Relaxed structures from a DFT study of randomly placed Sc vacancies in Al2Sc (Fd-3m); 5.9 per 100 lattice sites, or 18% of the Sc sites

They can include metastable forms, forms that only their symmetry keeps from distorting, and reference structures, such as a clean host or a free molecule. Many lattices were held, and may come from another functional. Learned potentials proposed many of the starting structures, and made any amorphous part.

A periodic cell (136 Al and 56 Sc atoms), relaxed in PBEsol with the lattice free:
192
Lattice="3.755 -11.2785 7.5209 -11.2924 -7.5289 -3.7616 7.5205 -7.5178 -15.0451" pbc="T T T"
Al -2.853 -15.98 -15.998
Al -4.778 -14.103 -15.959
Al 0.93 -12.238 -15.97
Sc -0.084 -15.044 -15.057
Al -0.96 -19.745 -14.104
Al 0.977 -17.865 -14.146
Al 2.818 -15.979 -14.118
Al -2.86 -14.087 -14.106
Al -0.919 -12.209 -14.05
Al 0.923 -10.323 -14.062
Sc -5.622 -13.179 -13.162
Sc 1.913 -13.105 -13.197
Sc 5.639 -9.377 -13.229
Al 0.985 -15.939 -12.25
Al -2.846 -12.217 -12.256
Al -0.98 -21.62 -12.224
Al -2.889 -19.786 -12.241
Al 2.833 -17.867 -12.247
Al -0.915 -14.09 -12.236
Al 6.598 -14.114 -12.215
Al 4.734 -12.231 -12.209
Al 2.84 -10.332 -12.231
Al 0.912 -8.421 -12.244
Sc 3.767 -15.056 -11.305
Sc 7.57 -11.266 -11.269
Sc 3.701 -7.56 -11.256
Sc -3.716 -15.069 -11.234
Sc 0.024 -11.264 -11.188
Al -1.009 -23.461 -10.357
Al 0.934 -21.631 -10.353
Al -2.838 -17.863 -10.352
Al 0.989 -14.101 -10.379
Al -4.723 -12.194 -10.379
Al 2.846 -12.236 -10.361
Al -2.825 -10.308 -10.375
Al 4.745 -10.35 -10.357
Al -0.964 -8.443 -10.369
Al 6.539 -8.431 -10.356
Al 2.85 -19.779 -10.324
Al 4.697 -17.878 -10.341
Al -0.938 -15.96 -10.343
Al 6.582 -15.999 -10.34
Al 8.427 -14.101 -10.328
Sc -1.847 -20.613 -9.457
Sc 1.796 -16.979 -9.487
Sc 9.493 -16.911 -9.412
Sc 5.626 -13.126 -9.396
Sc -5.621 -9.4 -9.409
Sc 5.67 -20.757 -9.335
Al 8.446 -19.723 -8.49
Al 6.577 -17.86 -8.464
Al -0.987 -17.846 -8.45
Al 4.688 -15.98 -8.468
Al -4.71 -14.107 -8.464
Al 2.811 -14.089 -8.466
Al -6.569 -12.2 -8.479
Al -8.468 -10.346 -8.453
Al 6.591 -10.346 -8.483
Al 2.849 -21.593 -8.426
Al 0.944 -19.77 -8.435
Al -2.851 -15.994 -8.431
Al 0.962 -12.224 -8.424
Al -0.95 -10.328 -8.442
Al -2.841 -8.494 -8.45
Al 4.737 -8.431 -8.445
Al 2.842 -6.544 -8.44
Sc 0.034 -22.594 -7.607
Sc -3.841 -18.779 -7.562
Sc -0.063 -14.99 -7.585
Sc -3.733 -11.339 -7.571
Sc -0.01 -7.491 -7.608
Sc 3.744 -18.787 -7.534
Sc 7.518 -15.04 -7.532
Sc 3.77 -11.184 -7.502
Al -2.841 -21.61 -6.598
Al -0.968 -19.734 -6.6
Al 0.905 -17.857 -6.608
Al 8.418 -17.836 -6.563
Al 2.77 -15.974 -6.629
Al 4.702 -14.073 -6.622
Al 6.593 -12.233 -6.609
Al -6.591 -10.364 -6.577
Al 0.928 -10.356 -6.556
Al -4.708 -8.492 -6.581
Al 2.814 -8.443 -6.594
Al -2.837 -6.61 -6.554
Al 4.73 -6.528 -6.628
Al 6.554 -19.684 -6.546
Al -4.695 -15.999 -6.528
Al -2.862 -14.112 -6.546
Al -0.931 -12.214 -6.55
Sc -1.911 -16.913 -5.654
Sc -5.697 -13.222 -5.713
Sc -1.877 -9.406 -5.684
Sc 1.878 -20.695 -5.618
Sc 5.552 -16.847 -5.57
Sc 1.908 -13.191 -5.632
Sc -9.455 -9.359 -5.568
Sc 1.94 -5.705 -5.583
Al 2.784 -17.873 -4.762
Al 0.875 -15.971 -4.765
Al -0.952 -21.605 -4.734
Al -2.844 -19.737 -4.717
Al -4.728 -17.887 -4.695
Al -6.592 -16.006 -4.677
Al 8.443 -15.959 -4.702
Al -0.956 -14.089 -4.705
Al 6.607 -14.063 -4.728
Al -2.836 -12.218 -4.715
Al 4.689 -12.204 -4.712
Al -4.705 -10.366 -4.719
Al 2.778 -10.379 -4.697
Al -6.581 -8.494 -4.703
Al 0.913 -8.46 -4.729
Al -0.938 -6.582 -4.708
Al -2.827 -4.713 -4.707
Sc -3.775 -22.544 -3.768
Sc -7.532 -11.325 -3.761
Sc -3.763 -7.532 -3.751
Sc 0.015 -18.738 -3.723
Sc -3.809 -15.048 -3.739
Sc -0.005 -11.272 -3.746
Sc -0.009 -3.763 -3.723
Al -6.572 -14.102 -2.857
Al -4.739 -4.733 -2.856
Al -4.713 -19.754 -2.82
Al -2.836 -17.867 -2.824
Al 4.676 -17.828 -2.829
Al -0.982 -15.968 -2.843
Al 6.596 -15.98 -2.806
Al 0.891 -14.076 -2.823
Al -4.701 -12.227 -2.84
Al 2.792 -12.212 -2.806
Al 4.685 -10.384 -2.786
Al -2.823 -10.344 -2.832
Al -8.425 -8.523 -2.811
Al -0.941 -8.46 -2.826
Al -6.582 -6.623 -2.83
Al 0.887 -6.543 -2.798
Al 2.791 -4.661 -2.793
Sc -1.885 -13.168 -1.881
Sc 5.574 -13.214 -1.939
Sc -5.648 -9.41 -1.891
Sc 1.924 -9.333 -1.946
Sc -5.712 -16.866 -1.821
Sc -1.959 -5.591 -1.809
Al -6.553 -12.209 -0.953
Al -4.739 -6.626 -0.952
Al -0.946 -2.834 -0.952
Al -0.987 -17.889 -0.925
Al -2.83 -15.984 -0.938
Al 4.746 -15.979 -0.873
Al -4.684 -14.085 -0.944
Al 2.809 -14.078 -0.9
Al 0.924 -12.224 -0.942
Al -8.45 -10.377 -0.949
Al -0.946 -10.344 -0.945
Al -2.821 -8.462 -0.948
Al 2.796 -6.564 -0.909
Al 0.925 -4.685 -0.922
Sc 0.05 -15.115 -0.069
Sc -3.796 -18.806 0.007
Sc -3.772 -11.317 0.005
Sc 3.745 -11.264 0.009
Sc 0.007 -7.523 0.002
Al -6.564 -17.884 0.947
Al -0.952 -12.241 0.938
Al 0.922 -10.353 0.931
Al 2.798 -8.481 0.908
Al -4.672 -15.999 0.97
Al 2.837 -15.978 0.966
Al -2.838 -14.112 0.951
Al 4.7 -14.092 0.956
Al -2.801 -6.612 0.955
Al -0.9 -4.718 0.977
Al 0.949 -2.845 0.978
Sc -1.876 -16.941 1.868
Sc -5.735 -13.151 1.887
Sc 1.861 -13.182 1.859
Sc -1.877 -9.424 1.875
Sc 1.943 -5.708 1.95
Al -4.662 -17.884 2.789
Al -6.587 -15.987 2.826
Al -0.961 -14.123 2.819
Al -2.836 -12.253 2.829
Al 4.709 -12.213 2.834
Al 2.795 -10.378 2.805
Al 0.911 -8.498 2.813
Sc -3.825 -15.097 3.818
Sc 0.014 -11.301 3.782
Al 0.931 -14.097 4.667
Al 2.796 -12.234 4.667

A periodic cell (136 Al and 56 Sc atoms), relaxed in PBEsol with the lattice free:
192
Lattice="7.5324 -11.2946 3.7726 -15.0492 -3.7601 3.7558 -0.0035 -7.5115 -15.0287" pbc="T T T"
Sc -0.048 -7.582 -14.968
Al -2.844 -12.264 -12.177
Al -4.718 -10.35 -12.181
Al 0.972 -8.402 -12.205
Al -0.938 -6.555 -12.191
Sc 3.735 -15.013 -11.255
Sc -7.54 -11.274 -11.275
Sc -3.722 -7.571 -11.292
Sc -3.793 -15.091 -11.179
Al -0.955 -15.984 -10.35
Al -10.351 -10.309 -10.358
Al 4.675 -17.835 -10.328
Al -6.609 -14.071 -10.349
Al 0.975 -14.093 -10.334
Al -12.239 -12.172 -10.325
Al -4.708 -12.246 -10.327
Al 2.864 -12.228 -10.322
Al -2.813 -10.328 -10.311
Al -8.474 -8.438 -10.335
Al -0.928 -8.392 -10.278
Sc -9.436 -13.213 -9.46
Sc 1.851 -9.408 -9.426
Sc -1.866 -5.626 -9.372
Sc 1.847 -16.889 -9.315
Sc -1.845 -13.124 -9.338
Sc -5.599 -9.459 -9.324
Al -0.949 -17.891 -8.456
Al 2.863 -14.103 -8.455
Al -6.651 -12.222 -8.494
Al -8.485 -10.326 -8.469
Al -10.354 -8.434 -8.478
Al -6.604 -19.79 -8.428
Al 0.957 -19.741 -8.429
Al -8.479 -17.891 -8.422
Al -10.308 -15.994 -8.415
Al -2.8 -15.975 -8.449
Al 4.701 -16.003 -8.429
Al -12.218 -14.057 -8.437
Al -4.676 -14.068 -8.419
Al 0.974 -12.213 -8.44
Al -0.912 -10.294 -8.444
Al -2.793 -8.411 -8.447
Al -4.702 -6.604 -8.438
Sc -3.81 -18.725 -7.58
Sc -7.417 -15.056 -7.534
Sc -11.289 -11.286 -7.546
Sc 3.74 -11.307 -7.522
Sc -7.535 -7.499 -7.529
Sc 0.05 -7.473 -7.454
Al -8.476 -19.765 -6.557
Al -4.681 -15.969 -6.558
Al -10.326 -14.097 -6.589
Al -2.741 -14.112 -6.567
Al 4.699 -14.116 -6.555
Al -8.485 -12.206 -6.598
Al -14.101 -10.317 -6.567
Al -6.645 -10.297 -6.579
Al 0.94 -10.346 -6.572
Al 2.834 -8.5 -6.595
Al -12.229 -8.439 -6.578
Al -0.973 -4.689 -6.587
Al -6.601 -17.887 -6.544
Al 0.972 -17.917 -6.535
Al 2.863 -16.032 -6.543
Al -0.916 -12.206 -6.543
Al -4.728 -8.433 -6.545
Al -2.837 -6.584 -6.546
Sc 1.843 -13.235 -5.669
Sc -5.643 -20.665 -5.649
Sc -9.373 -16.916 -5.637
Sc -1.872 -16.859 -5.643
Sc -9.418 -9.406 -5.614
Sc -1.938 -9.422 -5.64
Sc -5.704 -5.596 -5.548
Al -4.708 -17.874 -4.712
Al -6.631 -16.024 -4.693
Al 0.958 -16.023 -4.654
Al -8.472 -14.114 -4.693
Al 6.576 -14.099 -4.691
Al -10.331 -12.228 -4.713
Al -2.785 -12.171 -4.703
Al 4.692 -12.226 -4.693
Al -12.21 -10.359 -4.732
Al -4.712 -10.339 -4.706
Al 2.813 -10.348 -4.693
Al 0.906 -8.511 -4.681
Al -14.12 -8.428 -4.722
Al -6.626 -8.432 -4.724
Al -8.507 -6.595 -4.701
Al -0.99 -6.622 -4.675
Al -2.823 -4.714 -4.678
Al -0.944 -14.102 -4.641
Sc -7.45 -11.276 -3.758
Sc 0.08 -3.837 -3.811
Sc -7.519 -18.803 -3.739
Sc 3.734 -15.053 -3.737
Sc -0.038 -11.358 -3.706
Sc -11.356 -7.564 -3.716
Sc -3.848 -7.574 -3.681
Al -2.81 -17.89 -2.806
Al -8.478 -15.985 -2.809
Al -0.917 -16.049 -2.823
Al -6.62 -14.1 -2.786
Al 0.96 -14.118 -2.815
Al -4.726 -12.202 -2.823
Al 2.822 -12.228 -2.818
Al -10.312 -10.366 -2.836
Al -2.815 -10.341 -2.83
Al 4.696 -10.336 -2.815
Al -0.96 -8.49 -2.811
Al -8.502 -8.447 -2.83
Al -6.585 -6.578 -2.8
Al 0.919 -6.631 -2.8
Al -4.651 -4.723 -2.775
Al -2.813 -2.826 -2.811
Sc -5.609 -16.879 -1.916
Sc 5.667 -13.186 -1.872
Sc -9.409 -13.141 -1.887
Sc 1.877 -9.407 -1.889
Sc -1.875 -5.664 -1.874
Sc -9.348 -5.599 -1.935
Al 2.812 -6.619 -0.957
Al 0.916 -4.736 -0.965
Al -0.914 -2.843 -0.965
Al -2.857 -16.051 -0.906
Al -4.723 -14.104 -0.916
Al 2.854 -14.101 -0.929
Al -6.615 -12.251 -0.906
Al 0.99 -12.189 -0.922
Al -8.507 -10.354 -0.912
Al -0.923 -10.332 -0.909
Al -2.791 -8.461 -0.903
Al -10.307 -8.439 -0.927
Al -4.666 -6.555 -0.891
Al -12.197 -6.535 -0.926
Al -6.542 -4.714 -0.901
Sc -3.757 -11.293 -0.087
Sc -7.548 -15.044 0.012
Sc 3.766 -11.296 0.007
Sc -11.353 -11.235 -0.04
Sc -7.466 -7.553 -0.05
Sc 0.026 -7.51 0.031
Sc -3.692 -3.698 0.069
Al -6.598 -17.836 0.933
Al -4.703 -15.991 0.947
Al -2.839 -14.108 0.95
Al -12.219 -8.464 0.931
Al -10.302 -6.55 0.896
Al -8.446 -4.692 0.913
Al -0.926 -4.746 0.92
Al -6.57 -2.812 0.933
Al 0.949 -2.811 0.934
Al -8.49 -12.211 0.965
Al -0.932 -12.192 0.975
Al 6.604 -12.241 0.962
Al -6.604 -10.356 0.974
Al 0.947 -10.335 0.959
Al -4.682 -8.461 0.975
Al 2.828 -8.452 0.957
Al -2.81 -6.592 0.971
Sc 1.855 -13.216 1.851
Sc -5.65 -13.138 1.881
Sc -1.909 -9.415 1.878
Sc 5.657 -9.422 1.908
Sc -9.446 -9.349 1.916
Sc -13.112 -5.707 1.901
Sc -5.623 -5.654 1.889
Sc 1.908 -5.537 1.866
Al -6.575 -15.999 2.841
Al -8.46 -14.106 2.836
Al -0.934 -14.097 2.831
Al -10.344 -12.218 2.828
Al -2.821 -12.234 2.801
Al 4.689 -12.209 2.798
Al -4.691 -10.374 2.781
Al 2.816 -10.333 2.829
Al -6.602 -8.453 2.781
Al 0.951 -8.447 2.839
Al -8.434 -6.56 2.78
Al -0.945 -6.593 2.833
Al -10.327 -4.667 2.786
Sc -3.736 -15.058 3.773
Sc 0.013 -11.285 3.768
Sc -7.482 -11.236 3.825
Al -6.579 -14.121 4.712
Al -4.696 -12.261 4.68
Al 2.794 -12.205 4.699
Al -10.319 -10.377 4.724
Al -2.795 -10.372 4.672
Al -8.45 -8.467 4.706
Sc -1.89 -13.148 5.638
Al -4.7 -14.117 6.577

A periodic cell (136 Al and 56 Sc atoms), relaxed in PBEsol with the lattice free:
192
Lattice="0.0112 15.0518 -0.0082 3.7685 -3.7519 -15.0405 -15.0511 -3.7721 -3.7494" pbc="T T T"
Sc -11.257 -0.008 -18.759
Al -10.329 -2.816 -17.888
Al -8.459 -0.95 -17.885
Al -8.438 6.566 -17.851
Al -10.307 4.652 -17.838
Sc -9.512 -5.674 -16.93
Sc -9.325 1.822 -16.855
Sc -5.624 5.635 -16.933
Sc -5.611 -1.887 -16.835
Al -6.618 -4.724 -15.978
Al -8.446 -2.838 -16.006
Al -0.903 -2.818 -16.007
Al -10.343 -0.934 -16.002
Al -2.792 -0.914 -16.001
Al -4.653 0.948 -16.008
Al -6.545 2.841 -15.996
Al -8.44 4.681 -15.981
Al -0.925 4.699 -15.974
Al -10.303 6.558 -15.953
Al -2.805 6.581 -15.97
Al -4.716 8.431 -15.99
Sc -3.762 3.754 -15.05
Sc -7.513 7.549 -15.055
Sc 0.025 -0.027 -15.044
Sc -11.258 3.745 -15.049
Sc 0.001 7.528 -15.033
Al -8.437 -4.706 -14.082
Al -6.582 -2.836 -14.06
Al 0.913 -2.82 -14.097
Al -12.237 -0.933 -14.08
Al -4.686 -0.922 -14.068
Al 2.796 -0.931 -14.111
Al -2.811 0.936 -14.112
Al -10.366 0.951 -14.066
Al -0.926 2.821 -14.097
Al -8.47 2.852 -14.071
Al -6.587 4.704 -14.103
Al 0.948 4.692 -14.09
Al -12.209 6.558 -14.122
Al -4.708 6.574 -14.119
Al 2.835 6.573 -14.107
Al -10.291 8.441 -14.108
Al -2.773 8.448 -14.094
Al -0.872 10.325 -14.089
Sc -9.407 -1.876 -13.236
Sc -1.914 -1.919 -13.184
Sc -5.678 1.848 -13.197
Sc -5.523 9.402 -13.153
Sc 1.963 9.441 -13.212
Sc 1.914 1.833 -13.103
Sc -9.406 5.653 -13.143
Sc -1.921 5.665 -13.09
Al 0.888 -0.956 -12.276
Al -0.921 0.921 -12.263
Al -2.835 2.834 -12.264
Al -4.714 4.665 -12.274
Al -6.602 6.596 -12.258
Al -0.855 8.462 -12.26
Al -10.302 -4.678 -12.191
Al -12.215 -2.785 -12.174
Al -4.706 -2.802 -12.175
Al 2.81 -2.834 -12.222
Al -6.572 -0.935 -12.186
Al -8.47 0.972 -12.181
Al -10.344 2.843 -12.201
Al -12.231 4.707 -12.216
Al 2.835 4.689 -12.227
Al 0.957 6.563 -12.221
Al -8.438 8.49 -12.226
Al -2.778 10.347 -12.213
Sc -7.502 -3.72 -11.301
Sc -11.254 0.016 -11.284
Sc -3.719 0.04 -11.277
Sc -7.489 3.827 -11.255
Sc -11.32 7.601 -11.348
Sc 0.031 11.263 -11.254
Sc -0.03 3.697 -11.248
Al -0.929 -0.969 -10.368
Al 0.944 0.933 -10.351
Al -4.715 2.83 -10.37
Al -8.48 6.621 -10.363
Al -6.583 8.511 -10.351
Al 0.971 8.45 -10.359
Al -12.213 -4.672 -10.319
Al -10.325 -2.795 -10.339
Al -2.809 -2.817 -10.347
Al -8.454 -0.919 -10.328
Al -6.578 0.963 -10.331
Al -12.229 2.848 -10.328
Al -10.353 4.732 -10.344
Al -2.817 4.697 -10.345
Al -0.913 6.546 -10.334
Al -4.712 10.377 -10.338
Sc -13.192 -1.873 -9.413
Sc -5.602 -1.843 -9.351
Sc -9.38 1.914 -9.37
Sc 1.844 5.644 -9.379
Sc -13.202 5.68 -9.418
Sc -9.397 9.416 -9.407
Al -2.835 -0.964 -8.478
Al -10.332 -0.917 -8.454
Al -4.714 0.93 -8.46
Al -12.219 0.961 -8.453
Al -6.606 2.826 -8.46
Al -8.503 4.706 -8.452
Al -0.916 4.698 -8.458
Al -10.349 6.611 -8.47
Al -12.226 8.487 -8.454
Al -6.577 10.37 -8.464
Al -0.916 12.227 -8.461
Al -8.452 -2.794 -8.447
Al 0.979 2.825 -8.436
Al -2.813 6.564 -8.426
Al -4.729 8.518 -8.406
Al 0.958 10.327 -8.437
Sc -0.003 -0.033 -7.578
Sc -7.489 7.496 -7.585
Sc -11.288 -3.742 -7.492
Sc -11.292 3.791 -7.52
Sc -3.76 3.761 -7.524
Sc -0.066 7.521 -7.506
Sc -3.673 11.288 -7.513
Sc -7.484 0.059 -7.432
Al -14.093 -2.785 -6.603
Al -6.578 -2.823 -6.567
Al -4.707 -0.967 -6.596
Al -12.22 -0.921 -6.582
Al -10.345 0.945 -6.567
Al -2.818 0.938 -6.602
Al -8.503 2.841 -6.577
Al -0.914 2.804 -6.585
Al -14.096 4.726 -6.568
Al -6.603 4.702 -6.576
Al 0.973 4.711 -6.586
Al -12.225 6.608 -6.573
Al -4.716 6.602 -6.59
Al -10.341 8.475 -6.583
Al -2.837 8.493 -6.582
Al -0.899 10.339 -6.558
Al -8.451 10.353 -6.583
Al 0.975 12.223 -6.58
Sc -13.17 1.893 -5.658
Sc -9.377 5.641 -5.665
Sc -5.602 9.398 -5.651
Sc -9.398 -1.866 -5.636
Sc -13.235 9.47 -5.589
Al -12.206 -2.801 -4.71
Al -6.605 -0.979 -4.663
Al -14.093 -0.913 -4.714
Al 0.969 -0.898 -4.693
Al -8.511 0.92 -4.651
Al -0.928 0.97 -4.708
Al -10.338 2.817 -4.68
Al -2.809 2.803 -4.691
Al -12.208 4.716 -4.694
Al -4.697 4.694 -4.689
Al -14.099 6.583 -4.692
Al -6.569 6.571 -4.711
Al 0.972 6.622 -4.69
Al -8.449 8.458 -4.715
Al -0.913 8.505 -4.683
Al -10.348 10.341 -4.704
Al -2.841 10.314 -4.685
Al -4.735 12.203 -4.673
Sc -3.772 -0.032 -3.809
Sc -7.495 3.688 -3.772
Sc -0.026 3.83 -3.791
Sc -3.691 7.464 -3.804
Sc -0.045 11.37 -3.785
Sc -11.31 -0.011 -3.715
Sc -11.286 7.521 -3.748
Sc -7.529 11.276 -3.739
Al -8.508 -0.972 -2.822
Al -0.948 -0.933 -2.827
Al -6.589 0.926 -2.809
Al -4.672 2.816 -2.801
Al -10.308 4.703 -2.845
Al -2.818 4.683 -2.788
Al -8.443 6.575 -2.842
Al -0.909 6.605 -2.783
Al -6.569 8.45 -2.824
Al -4.708 10.325 -2.81
Al -10.37 12.216 -2.818
Al -2.854 12.201 -2.801
Sc -1.838 1.832 -1.887
Sc -5.606 5.629 -1.916
Sc -1.879 9.391 -1.905
Sc -5.695 13.214 -1.854
Al -0.953 12.188 -0.97
Al -2.848 14.084 -0.979
Al -0.938 4.697 -0.937
Al -2.814 6.574 -0.934
